Relaxed structures from a DFT study of the fcc Cu(111) / I4/mmm Al4Ca(100) junction

They can include metastable forms and reference structures, such as a clean host or a free molecule. Learned potentials proposed many of the starting structures, and made any amorphous part.

One of the parted halves (130 Cu atoms), relaxed in r2SCAN with the first 52 atoms held:
130
Lattice="11.7939 0 0 4.8295 12.2729 0 0 0 33" pbc="T T F"
Cu 5.323 0.244 6.5
Cu 2.787 0.716 6.5
Cu 12.045 1.188 6.5
Cu 9.509 1.66 6.5
Cu 6.973 2.132 6.5
Cu 4.437 2.604 6.5
Cu 1.901 3.076 6.5
Cu 11.159 3.548 6.5
Cu 8.623 4.02 6.5
Cu 6.087 4.492 6.5
Cu 3.551 4.964 6.5
Cu 12.809 5.436 6.5
Cu 10.273 5.909 6.5
Cu 7.737 6.381 6.5
Cu 5.201 6.853 6.5
Cu 14.459 7.325 6.5
Cu 11.923 7.797 6.5
Cu 9.388 8.269 6.5
Cu 6.852 8.741 6.5
Cu 4.316 9.213 6.5
Cu 13.574 9.685 6.5
Cu 11.038 10.157 6.5
Cu 8.502 10.629 6.5
Cu 5.966 11.101 6.5
Cu 15.224 11.573 6.5
Cu 12.688 12.045 6.5
Cu 1.392 0.29 8.56
Cu 10.65 0.762 8.56
Cu 8.114 1.234 8.56
Cu 5.578 1.706 8.56
Cu 3.042 2.178 8.56
Cu 12.3 2.65 8.56
Cu 9.764 3.122 8.56
Cu 7.228 3.594 8.56
Cu 4.693 4.066 8.56
Cu 2.157 4.538 8.56
Cu 11.415 5.01 8.56
Cu 8.879 5.482 8.56
Cu 6.343 5.954 8.56
Cu 3.807 6.426 8.56
Cu 13.065 6.898 8.56
Cu 10.529 7.37 8.56
Cu 7.993 7.842 8.56
Cu 5.457 8.314 8.56
Cu 14.715 8.786 8.56
Cu 12.179 9.258 8.56
Cu 9.643 9.73 8.56
Cu 7.107 10.202 8.56
Cu 4.571 10.674 8.56
Cu 13.829 11.146 8.56
Cu 11.293 11.618 8.56
Cu 8.758 12.091 8.56
Cu 9.254 0.332 10.616
Cu 6.718 0.805 10.615
Cu 4.182 1.277 10.615
Cu 1.645 1.749 10.616
Cu 10.904 2.22 10.616
Cu 8.369 2.693 10.616
Cu 5.832 3.165 10.616
Cu 3.298 3.636 10.615
Cu 12.554 4.108 10.615
Cu 10.019 4.581 10.616
Cu 7.483 5.054 10.616
Cu 4.947 5.525 10.616
Cu 2.411 5.996 10.616
Cu 11.668 6.468 10.616
Cu 9.133 6.941 10.615
Cu 6.598 7.412 10.616
Cu 4.061 7.884 10.616
Cu 13.319 8.356 10.615
Cu 10.783 8.83 10.616
Cu 8.247 9.302 10.616
Cu 5.711 9.772 10.616
Cu 14.969 10.244 10.615
Cu 12.434 10.717 10.615
Cu 9.897 11.19 10.616
Cu 7.362 11.662 10.616
Cu 4.826 12.133 10.615
Cu 5.322 0.376 12.671
Cu 2.785 0.848 12.672
Cu 12.043 1.319 12.673
Cu 9.508 1.791 12.673
Cu 6.972 2.264 12.672
Cu 4.436 2.735 12.672
Cu 1.899 3.207 12.672
Cu 11.156 3.679 12.673
Cu 8.623 4.152 12.673
Cu 6.086 4.624 12.672
Cu 3.55 5.094 12.672
Cu 12.807 5.567 12.672
Cu 10.271 6.04 12.672
Cu 7.737 6.512 12.673
Cu 5.201 6.983 12.673
Cu 14.458 7.454 12.672
Cu 11.922 7.927 12.672
Cu 9.385 8.4 12.672
Cu 6.851 8.872 12.672
Cu 4.314 9.342 12.672
Cu 13.572 9.815 12.672
Cu 11.037 10.287 12.671
Cu 8.501 10.761 12.672
Cu 5.965 11.232 12.671
Cu 15.223 11.703 12.672
Cu 12.686 12.176 12.672
Cu 1.393 0.413 14.713
Cu 10.65 0.885 14.714
Cu 8.115 1.357 14.714
Cu 5.58 1.83 14.713
Cu 3.043 2.302 14.713
Cu 12.301 2.774 14.713
Cu 9.765 3.245 14.715
Cu 7.231 3.718 14.713
Cu 4.693 4.19 14.713
Cu 2.158 4.661 14.713
Cu 11.416 5.134 14.713
Cu 8.88 5.607 14.715
Cu 6.344 6.078 14.713
Cu 3.809 6.549 14.714
Cu 13.066 7.021 14.714
Cu 10.531 7.494 14.713
Cu 7.994 7.966 14.712
Cu 5.459 8.438 14.712
Cu 14.717 8.909 14.711
Cu 12.181 9.381 14.712
Cu 9.644 9.855 14.712
Cu 7.108 10.327 14.711
Cu 4.571 10.798 14.71
Cu 13.83 11.269 14.712
Cu 11.295 11.742 14.711
Cu 8.759 12.215 14.713

One of the parted halves (60 Al and 15 Ca atoms), relaxed in r2SCAN with the first 30 atoms held:
75
Lattice="11.7939 0 0 4.8295 12.2729 0 0 0 33" pbc="T T F"
Al 6.963 0.694 23.41
Al 11.5 1.341 23.41
Ca 3.055 2.312 23.41
Al 6.403 3.284 23.41
Al 10.94 3.931 23.41
Al 8.573 4.784 23.41
Al 13.11 5.432 23.41
Ca 4.664 6.403 23.41
Al 8.012 7.375 23.41
Al 12.55 8.022 23.41
Al 10.183 8.875 23.41
Al 14.72 9.523 23.41
Ca 6.274 10.494 23.41
Al 9.622 11.466 23.41
Al 14.16 12.113 23.41
Al 1.066 0.694 25.575
Al 5.603 1.341 25.575
Ca 8.951 2.312 25.575
Al 12.3 3.284 25.575
Al 5.043 3.931 25.575
Al 2.676 4.784 25.575
Al 7.213 5.432 25.575
Ca 10.561 6.403 25.575
Al 13.909 7.375 25.575
Al 6.653 8.022 25.575
Al 4.286 8.875 25.575
Al 8.823 9.523 25.575
Ca 12.171 10.494 25.575
Al 15.519 11.466 25.575
Al 8.263 12.113 25.575
Al 1.037 0.752 16.671
Al 5.072 3.874 16.675
Al 2.646 4.844 16.667
Al 6.682 7.963 16.669
Al 4.257 8.933 16.674
Al 8.292 12.054 16.67
Al 5.585 1.303 16.917
Al 12.317 3.323 16.915
Al 7.198 5.393 16.915
Al 13.925 7.414 16.914
Al 8.806 9.483 16.914
Al 15.537 11.503 16.916
Ca 8.952 2.312 17.059
Ca 10.562 6.403 17.055
Ca 12.172 10.495 17.058
Al 11.579 1.266 18.992
Ca 3.054 2.312 19.028
Al 6.326 3.358 18.995
Al 13.188 5.357 18.99
Ca 4.664 6.403 19.028
Al 7.935 7.45 18.991
Al 14.798 9.448 18.994
Ca 6.276 10.495 19.028
Al 9.544 11.54 18.991
Al 6.967 0.737 19.061
Al 10.937 3.888 19.062
Al 8.576 4.828 19.061
Al 12.547 7.979 19.061
Al 10.187 8.919 19.061
Al 14.157 12.07 19.062
Al 1.073 0.723 21.228
Al 5.58 1.318 21.231
Ca 8.951 2.312 21.234
Al 12.323 3.307 21.231
Al 5.036 3.902 21.229
Al 2.682 4.814 21.227
Al 7.19 5.409 21.231
Ca 10.561 6.403 21.234
Al 13.932 7.398 21.231
Al 6.647 7.992 21.227
Al 4.292 8.904 21.228
Al 8.8 9.499 21.231
Ca 12.173 10.494 21.234
Al 15.543 11.488 21.232
Al 8.257 12.083 21.227
